Relaxed structures: Ga on CdS(10-10)

The contact is strained to fit the semiconductor's face, in one or more orientations, and the learned potential PET-MAD chose the terminations. DFT then relaxed each cell, with the semiconductor's middle held.

A periodic cell with two interfaces (Cd48Ga94S56), relaxed in r2SCAN:
198
Lattice="8.3407 0 0 0 13.555 0 1.5489 6.4096 39.6803" pbc="T T T"
S 4.17 0.837 0.602
S 8.341 0.837 0.602
Cd 4.17 3.392 0.602
Cd 8.341 3.392 0.602
S 4.17 7.615 0.602
S 8.341 7.615 0.602
Cd 4.17 10.169 0.602
Cd 8.341 10.169 0.602
S 4.17 4.226 3.01
S 8.341 4.226 3.01
Cd 4.17 6.781 3.01
Cd 8.341 6.781 3.01
S 4.17 11.004 3.01
S 8.341 11.004 3.01
Cd 4.17 13.558 3.01
Cd 8.341 13.558 3.01
S 2.085 0.837 4.214
S 6.255 0.837 4.214
Cd 2.085 3.392 4.214
Cd 6.255 3.392 4.214
S 2.085 7.615 4.214
S 6.255 7.615 4.214
Cd 2.085 10.169 4.214
Cd 6.255 10.169 4.214
S 2.062 4.223 6.621
S 6.237 4.244 6.602
Cd 2.098 6.78 6.615
Cd 6.257 6.802 6.631
S 2.105 10.969 6.635
S 6.283 10.957 6.618
Cd 2.072 13.514 6.606
Cd 6.241 13.496 6.595
Cd 4.162 3.341 7.756
Cd 8.305 3.378 7.792
S 4.167 7.602 7.827
S 8.358 7.588 7.834
S 4.163 14.355 7.776
S 8.318 14.39 7.753
Cd 8.373 10.148 7.86
Cd 4.201 10.172 7.877
S 4.133 4.142 10.18
Cd 4.125 6.787 10.245
Cd 8.406 6.754 10.247
S 8.158 11.092 10.237
Cd 4.163 13.506 10.186
Cd 8.222 13.653 10.178
S 8.224 4.117 10.254
S 4.205 10.977 10.258
S 6.274 7.898 11.172
Ga 6.176 10.319 11.24
S 2.046 14.577 11.273
S 6.167 14.686 11.347
Ga 2.029 3.444 11.47
Ga 6.128 3.512 11.456
S 2.09 7.345 11.593
Ga 8.838 11.135 12.838
Ga 1.974 9.104 13.117
Ga 1.883 4.852 13.492
Ga 6.256 7.127 13.452
Ga 6.256 11.191 13.513
Ga 1.374 13.479 13.505
Ga 5.908 4.638 13.61
Ga 5.67 13.669 13.551
Ga 0.899 2.472 14.124
Ga 3.913 10.237 14.306
Ga 8.153 5.558 14.617
Ga 3.924 5.571 14.742
Ga 8.459 8.25 14.659
Ga 3.658 14.559 14.69
Ga 7.596 14.32 15.041
Ga 5.948 8.865 15.205
Ga 2.785 7.786 15.331
Ga 2.762 12.2 15.401
Ga 6.849 3.264 15.458
Ga 2.825 3.239 15.594
Ga 7.041 11.682 15.839
Ga 0.806 6.94 16.801
Ga 5.124 6.967 16.762
Ga 4.976 15.899 16.813
Ga 4.83 11.442 16.884
Ga 0.955 11.452 16.881
Ga 0.758 15.954 16.867
Ga 7.818 9.261 17.15
Ga 7.861 4.727 17.349
Ga 3.638 9.167 17.327
Ga 3.728 4.733 17.444
Ga 3.644 13.715 17.38
Ga 7.879 13.701 17.538
Ga 1.77 5.511 18.715
Ga 5.988 5.489 18.732
Ga 5.981 9.967 18.747
Ga 1.811 9.977 18.806
Ga 1.822 14.512 18.811
Ga 5.916 14.457 18.783
Ga 4.67 7.752 19.344
Ga 8.771 7.819 19.306
Ga 4.71 3.207 19.379
Ga 8.853 3.256 19.383
Ga 4.67 12.233 19.432
Ga 8.865 12.233 19.435
Ga 2.726 7.019 20.664
Ga 6.904 7.009 20.67
Ga 6.921 11.477 20.727
Ga 2.776 16.026 20.703
Ga 6.95 15.981 20.698
Ga 2.765 11.478 20.767
Ga 5.673 4.71 21.318
Ga 1.515 4.752 21.323
Ga 1.48 9.223 21.37
Ga 5.641 9.223 21.36
Ga 1.516 13.736 21.388
Ga 5.678 13.723 21.388
Ga 3.757 5.532 22.598
Ga 7.925 5.539 22.602
Ga 3.78 10.073 22.714
Ga 7.939 10.069 22.694
Ga 3.762 14.521 22.677
Ga 7.93 14.504 22.678
Ga 6.727 16.806 23.246
Ga 2.487 7.776 23.286
Ga 6.654 7.785 23.271
Ga 2.549 16.811 23.253
Ga 2.506 12.276 23.37
Ga 6.679 12.265 23.373
Ga 4.699 7.008 24.549
Ga 4.773 16.077 24.532
Ga 8.942 16.069 24.534
Ga 8.856 7.026 24.558
Ga 4.772 11.506 24.766
Ga 8.944 11.498 24.759
Ga 3.677 4.733 25.202
Ga 7.845 4.716 25.189
Ga 3.532 9.241 25.255
Ga 7.698 9.236 25.253
Ga 3.665 13.769 25.331
Ga 7.838 13.767 25.347
Ga 5.847 14.722 26.449
Ga 1.671 5.139 26.51
Ga 5.863 5.176 26.514
Ga 1.5 9.453 26.545
Ga 5.675 9.461 26.546
Ga 1.681 14.708 26.451
Ga 1.379 7.25 27.815
Ga 5.567 7.259 27.837
S 1.614 16.692 27.94
S 5.777 16.715 27.933
Ga 1.362 13.227 28.368
Ga 5.534 13.229 28.362
S 1.471 10.904 28.514
S 5.642 10.903 28.514
S 3.555 7.414 29.303
S 7.714 7.424 29.314
Cd 3.696 16.348 29.38
Cd 7.858 16.352 29.373
Cd 3.561 9.93 29.644
S 3.524 13.766 29.623
S 7.684 13.769 29.621
Cd 7.734 9.938 29.65
Cd 3.634 6.426 31.658
Cd 7.802 6.424 31.664
S 3.653 17.407 31.706
S 7.824 17.406 31.703
S 3.618 10.603 32.066
S 7.789 10.607 32.071
Cd 3.623 13.138 32.072
Cd 7.791 13.143 32.072
S 1.545 7.125 32.996
S 5.714 7.126 32.999
Cd 1.566 16.68 33.008
Cd 5.737 16.681 33.008
Cd 1.534 9.651 33.132
Cd 5.704 9.651 33.132
S 1.534 14.112 33.12
S 5.704 14.113 33.122
Cd 1.549 6.413 35.467
Cd 5.719 6.413 35.467
S 1.549 10.636 35.467
S 5.719 10.636 35.467
Cd 1.549 13.19 35.467
Cd 5.719 13.19 35.467
S 1.549 17.413 35.467
S 5.719 17.413 35.467
S 3.634 7.247 36.671
S 7.804 7.247 36.671
Cd 3.634 9.801 36.671
Cd 7.804 9.801 36.671
S 3.634 14.024 36.671
S 7.804 14.024 36.671
Cd 3.634 16.579 36.671
Cd 7.804 16.579 36.671
Cd 3.634 6.413 39.078
Cd 7.804 6.413 39.078
S 3.634 10.636 39.078
S 7.804 10.636 39.078
Cd 3.634 13.19 39.078
Cd 7.804 13.19 39.078
S 3.634 17.413 39.078
S 7.804 17.413 39.078

A periodic cell with two interfaces (Cd52Ga89S59), relaxed in r2SCAN:
200
Lattice="8.3407 0 0 0 13.555 0 2.1194 1.7904 40.2201" pbc="T T T"
S 4.17 0.837 0.602
S 8.341 0.837 0.602
Cd 4.17 3.392 0.602
Cd 8.341 3.392 0.602
S 4.17 7.615 0.602
S 8.341 7.615 0.602
Cd 4.17 10.169 0.602
Cd 8.341 10.169 0.602
S 4.17 4.226 3.01
S 8.341 4.226 3.01
Cd 4.17 6.781 3.01
Cd 8.341 6.781 3.01
S 4.17 11.004 3.01
S 8.341 11.004 3.01
Cd 4.17 13.558 3.01
Cd 8.341 13.558 3.01
S 2.085 0.837 4.214
S 6.255 0.837 4.214
Cd 2.085 3.392 4.214
Cd 6.255 3.392 4.214
S 2.085 7.615 4.214
S 6.255 7.615 4.214
Cd 2.085 10.169 4.214
Cd 6.255 10.169 4.214
S 2.019 4.228 6.591
S 6.307 4.21 6.613
Cd 2.106 6.779 6.619
Cd 6.268 6.762 6.61
S 2.076 10.999 6.629
S 6.281 11.007 6.627
Cd 2.075 13.556 6.616
Cd 6.26 13.564 6.623
Cd 4.152 3.336 7.62
S 8.352 7.579 7.846
S 4.194 7.66 7.789
Cd 8.347 10.13 7.823
Cd 4.181 10.206 7.805
S 4.163 0.79 7.851
S 8.342 0.821 7.854
Cd 8.351 3.379 7.918
S 4.085 4.286 9.928
Cd 8.37 6.696 10.231
Cd 4.22 6.777 10.17
Cd 8.361 13.503 10.246
S 8.351 10.948 10.251
S 4.197 10.977 10.256
Cd 4.16 13.541 10.294
S 8.362 4.16 10.36
Cd 6.106 3.466 11.322
S 6.282 0.808 11.407
S 2.128 7.589 11.416
Cd 6.274 10.096 11.426
Cd 2.109 10.157 11.425
S 2.058 0.82 11.471
S 6.3 7.522 11.483
Cd 2.241 3.484 11.563
Ga 4.429 3.449 13.369
Ga 6.239 1.102 13.748
Ga 2.23 6.867 13.662
Ga 1.777 0.849 13.816
Ga 6.476 6.899 13.805
S 6.225 10.649 13.943
S 2.053 10.769 13.936
Ga 8.591 5.458 14.349
Ga 2.126 3.595 14.43
Ga 4.275 5.847 14.623
Ga 8.211 2.347 14.75
Ga 6.407 4.197 14.76
Ga 4.004 1.462 14.968
Ga 8.513 8.013 15.123
Ga 5.348 8.743 15.15
Ga 8.305 10.589 15.143
Ga 2.836 8.843 15.167
Ga 5.486 12.581 15.192
Ga 8.209 13.205 15.159
Ga 2.932 12.528 15.286
Ga 2.152 4.212 16.91
Ga 8.428 5.97 16.997
Ga 4.137 5.941 17.116
Ga 4.174 10.794 17.113
Ga 8.348 1.393 17.207
Ga 6.293 4.415 17.246
Ga 4.165 1.289 17.436
Ga 6.143 9.013 17.517
Ga 1.996 13.175 17.532
Ga 6.272 13.199 17.535
Ga 2.207 9.061 17.596
Ga 8.331 10.444 17.675
Ga 4.115 3.669 18.624
Ga 8.491 3.735 18.57
Ga 6.319 2.149 18.711
Ga 2.239 6.6 18.676
Ga 6.094 6.676 18.651
Ga 8.34 7.978 18.695
Ga 2.055 1.997 18.888
Ga 8.277 12.679 19.139
Ga 4.149 12.772 19.143
Ga 4.152 8.445 19.224
Ga 6.121 10.987 19.216
Ga 2.147 11.06 19.272
Ga 4.183 4.373 21.029
Ga 8.32 4.385 20.974
Ga 6.28 5.947 21.017
Ga 2.018 6.184 21.145
Ga 8.468 8.435 21.128
Ga 6.237 1.893 21.178
Ga 2.072 1.493 21.351
Ga 8.217 13.489 21.488
Ga 4.283 13.577 21.488
Ga 6.525 10.434 21.625
Ga 4.179 9.074 21.664
Ga 1.847 10.388 21.694
Ga 6.392 8.002 22.556
Ga 8.308 2.321 22.723
Ga 2.032 4.003 22.704
Ga 4.2 2.398 22.849
Ga 4.218 6.472 22.828
Ga 2.106 12.714 22.787
Ga 2.013 8.117 23.021
Ga 4.441 11.383 23.025
Ga 6.384 4.144 23.141
Ga 8.151 11.387 23.266
Ga 6.283 13.457 23.324
Ga 8.281 6.175 23.425
Ga 6.608 8.134 25.021
Ga 8.639 1.719 25.102
Ga 3.903 8.665 25.118
Ga 2.313 13.471 25.149
Ga 4.754 3.374 25.224
Ga 1.781 4.554 25.241
Ga 4.285 5.888 25.323
Ga 9.2 7.87 25.338
Ga 4.858 14.308 25.343
Ga 4.025 11.333 25.547
Ga 8.176 12.784 25.524
Ga 8.278 10.233 25.756
Ga 2.58 2.274 26.211
Ga 6.824 2.603 26.478
Ga 6.474 6.189 26.605
Ga 6.051 12.427 26.744
S 8.109 4.597 26.77
Ga 5.866 9.818 26.757
Ga 2.525 6.89 26.858
Ga 1.88 11.529 26.952
Ga 3.076 9.355 27.717
Ga 2.165 1.792 28.626
Ga 6.372 1.877 28.773
S 2.251 6.291 29.033
S 6.255 6.488 28.953
Ga 6.222 8.904 28.991
S 2.031 12.912 28.957
S 6.219 13.048 29.043
Cd 8.437 5.148 29.646
S 8.499 2.521 29.946
S 4.315 2.553 29.942
Cd 4.255 5.15 29.965
S 8.219 9.422 29.964
S 4.217 9.502 30.066
Cd 8.283 11.915 30.127
Cd 4.13 12.039 30.158
S 8.379 5.924 32.234
Cd 8.308 8.473 32.306
Cd 4.246 1.834 32.423
Cd 8.429 1.802 32.414
S 4.232 5.957 32.406
Cd 4.142 8.495 32.431
S 4.174 12.834 32.536
S 8.35 12.806 32.488
S 6.342 2.639 33.603
S 2.155 2.654 33.609
Cd 2.082 5.22 33.567
Cd 6.357 5.202 33.585
S 2.038 9.347 33.578
S 6.256 9.352 33.594
Cd 2.082 11.891 33.632
Cd 6.273 11.893 33.628
Cd 2.119 1.794 36.006
Cd 6.29 1.794 36.006
S 2.119 6.017 36.006
S 6.29 6.017 36.006
Cd 2.119 8.571 36.006
Cd 6.29 8.571 36.006
S 2.119 12.794 36.006
S 6.29 12.794 36.006
S 4.205 2.628 37.21
S 8.375 2.628 37.21
Cd 4.205 5.182 37.21
Cd 8.375 5.182 37.21
S 4.205 9.405 37.21
S 8.375 9.405 37.21
Cd 4.205 11.96 37.21
Cd 8.375 11.96 37.21
Cd 4.205 1.794 39.618
Cd 8.375 1.794 39.618
S 4.205 6.017 39.618
S 8.375 6.017 39.618
Cd 4.205 8.571 39.618
Cd 8.375 8.571 39.618
S 4.205 12.794 39.618
S 8.375 12.794 39.618

A periodic cell with two interfaces (Cd39Ga61S44), relaxed in r2SCAN:
144
Lattice="0 6.7775 0 -12.511 0 0 -2.6299 -0.1279 39.7413" pbc="T T T"
S -12.511 0.837 0.602
S -8.341 0.837 0.602
S -4.17 0.837 0.602
Cd -12.511 3.392 0.602
Cd -8.341 3.392 0.602
Cd -4.17 3.392 0.602
Cd -12.511 0.003 3.01
Cd -8.341 0.003 3.01
Cd -4.17 0.003 3.01
S -12.511 4.226 3.01
S -8.341 4.226 3.01
S -4.17 4.226 3.01
S -10.426 0.837 4.214
S -6.255 0.837 4.214
S -2.085 0.837 4.214
Cd -10.426 3.392 4.214
Cd -6.255 3.392 4.214
Cd -2.085 3.392 4.214
Cd -10.435 -0.002 6.599
S -10.415 4.23 6.599
S -2.108 4.203 6.595
Cd -6.231 6.74 6.619
Cd -2.072 6.752 6.6
S -6.229 4.184 6.692
Cd -12.52 3.314 7.671
S -12.498 0.783 7.829
S -4.152 0.772 7.794
S -8.347 0.875 7.767
Cd -8.352 3.426 7.846
Cd -4.114 3.317 7.928
S -12.626 4.194 10.069
Cd -8.585 0.261 10.185
Cd -3.901 6.586 10.152
Cd -12.632 0.041 10.29
S -3.921 4.047 10.318
S -8.871 4.351 10.262
S -6.257 0.016 11.195
Ga -10.794 3.519 11.299
S -2.106 0.963 11.438
S -10.567 1.224 11.439
Ga -2.067 3.298 11.43
Ga -7.065 4.656 11.937
S -11.449 4.393 13.287
S -8.453 6.04 13.443
Ga -6.346 0.601 13.606
Ga -1.285 3.918 13.668
Ga -6.224 3.209 13.764
Ga -10.095 0.928 13.916
Ga -8.333 2.335 15.004
Cd -3.843 3.316 15.005
Ga -1.39 1.813 15.165
Ga -5.346 5.597 15.162
Ga -1.806 5.807 15.179
Ga -11.909 0.146 15.415
Ga -10.429 3.712 15.351
Ga -7.873 4.805 15.365
Ga -3.642 0.702 15.969
Ga -11.712 2.334 17.116
Ga -11.12 5.263 17.321
Ga -7.888 1.648 17.351
Ga -5.311 2.186 17.502
Ga -4.836 4.921 17.578
Ga -8.531 5.746 17.579
Ga -2.139 5.596 17.651
Ga -1.706 1.655 17.767
Ga -10.113 0.807 18.835
Ga -9.547 3.389 18.809
Ga -6.413 -0.05 18.936
Ga -3.846 0.503 18.944
Ga -12.979 3.863 18.898
Ga -7.006 3.947 18.875
Ga -12.609 0.016 19.004
Ga -3.123 3.418 19.055
Ga -9.482 0.107 21.213
Ga -6.38 3.456 21.24
Ga -10.026 3.964 21.199
Ga -3.251 0 21.338
Ga -6.906 0.592 21.282
Ga -12.543 3.301 21.306
Ga -13.209 0.507 21.396
Ga -3.788 3.895 21.389
Ga -8.439 2.332 22.628
Ga -7.994 5.076 22.63
Ga -11.529 5.62 22.572
Ga -4.869 1.714 22.717
Ga -1.672 4.88 22.699
Ga -5.338 5.676 22.698
Ga -11.084 1.575 22.83
Ga -2.183 2.14 22.907
Ga -8.36 2.407 25.135
Ga -8.371 5.18 25.064
Ga -1.884 5.548 25.114
Ga -11.717 5.771 25.079
Ga -4.807 5.871 25.143
Ga -5.076 1.778 25.212
Ga -13.256 3.158 25.241
Ga -11.136 1.558 25.405
Ga -2.478 1.247 25.523
Ga -7.156 0.386 26.111
Ga -10.44 3.897 26.171
Ga -6.291 3.951 26.218
Ga -3.387 3.724 26.277
Cd -10.944 0.11 27.849
Cd -2.593 0.006 28.008
Ga -6.821 -0.034 28.452
S -2.765 4.173 28.528
S -10.856 4.251 28.462
S -6.732 4.293 28.575
S -13.009 0.712 29.38
Cd -13.039 3.248 29.392
S -4.809 0.643 29.518
S -8.835 0.661 29.531
Cd -8.836 3.213 29.583
Cd -4.75 3.184 29.743
S -13.047 4.086 31.846
Cd -13.044 6.647 31.786
Cd -8.927 6.625 31.943
Cd -4.702 6.621 31.943
S -8.888 4.074 31.981
S -4.71 4.079 32.089
S -11.012 0.697 33.119
S -6.812 0.671 33.122
S -2.591 0.681 33.1
Cd -2.554 3.233 33.128
Cd -11.009 3.252 33.112
Cd -6.828 3.209 33.161
S -10.971 4.098 35.528
S -6.8 4.098 35.528
S -2.63 4.098 35.528
Cd -10.971 6.653 35.528
Cd -6.8 6.653 35.528
Cd -2.63 6.653 35.528
S -13.056 0.709 36.732
S -8.885 0.709 36.732
S -4.715 0.709 36.732
Cd -13.056 3.264 36.732
Cd -8.885 3.264 36.732
Cd -4.715 3.264 36.732
Cd -13.056 -0.125 39.139
Cd -8.885 -0.125 39.139
Cd -4.715 -0.125 39.139
S -13.056 4.098 39.139
S -8.885 4.098 39.139
S -4.715 4.098 39.139
